CsRb3Pt2H4 (Amm2)

This crystal was derived from Fr2PtH2 (I4/mmm; itself a constructed crystal) by replacing 25% of the Fr by Cs in an ordered pattern, then replacing Fr by Rb.

We optimised the atoms and lattice with plane-wave HSE06, keeping the symmetry. For comparison we relaxed it with r2SCAN, r2SCAN+SOC and the machine-learned potential PET-MAD-S 1.6.

Computing times, on virtual CPUs of a shared AMD EPYC server
Method | k-points | One run
HSE06 | 4×4×4 | 1.8 min on 2 CPUs
r2SCAN | 4×4×4 | 52 s on 1 CPU
r2SCAN+SOC | 4×4×4 | 86 s on 1 CPU
HISS | 3×3×3 | 92 s on 1 CPU
PET-MAD-S 1.6 | n/a | under 1 s on 1 CPU
One run is the wall time to compute the 10-atom cell from scratch, at fixed geometry with those k-points, plus any analysis of its bands, orbitals and charges, which differs between methods. Semilocal runs correct the energies, forces and stresses of HISS for a coarse k-mesh, and a single run's time leaves them out.

The crystal is orthorhombic (Amm2). Its primitive cell in extended XYZ format, in Å:
10
Lattice="6.2065 0 0 0 0 6.1992 -3.1033 -6.43 0" pbc="T T T"
H 0 -4.833 3.1
H 3.103 -4.673 0
H 0 -1.585 0
H 3.103 -1.736 3.1
Pt 3.103 -6.343 0
Pt 3.103 -0.062 3.1
Cs 0 -1.787 3.1
Rb 3.103 -1.675 0
Rb 0 -4.725 0
Rb 3.103 -4.731 3.1

At 0 K, HSE06 finds no imaginary vibration at the zone centre.

Property | Method and value
Band gap (eV) | HSE06 gives 1.95, r2SCAN gives 1.51, r2SCAN+SOC gives 1.20
Formation energy (eV/atom) | HSE06 gives −0.341, r2SCAN gives −0.369, r2SCAN+SOC gives −0.340, PET-MAD-S 1.6 gives −0.351
Volume per atom (Å³) | HSE06 gives 24.74, r2SCAN gives 24.13, r2SCAN+SOC gives 24.10, PET-MAD-S 1.6 gives 23.59
Bulk modulus (GPa) | PET-MAD-S 1.6 gives 18
Harmonic-mean electron mass (m_e) | r2SCAN gives 0.396, r2SCAN+SOC gives 0.387
Shear modulus (GPa) | PET-MAD-S 1.6 gives 10
Debye temperature from elasticity (K) | PET-MAD-S 1.6 gives 155

In HSE06 the gap is indirect.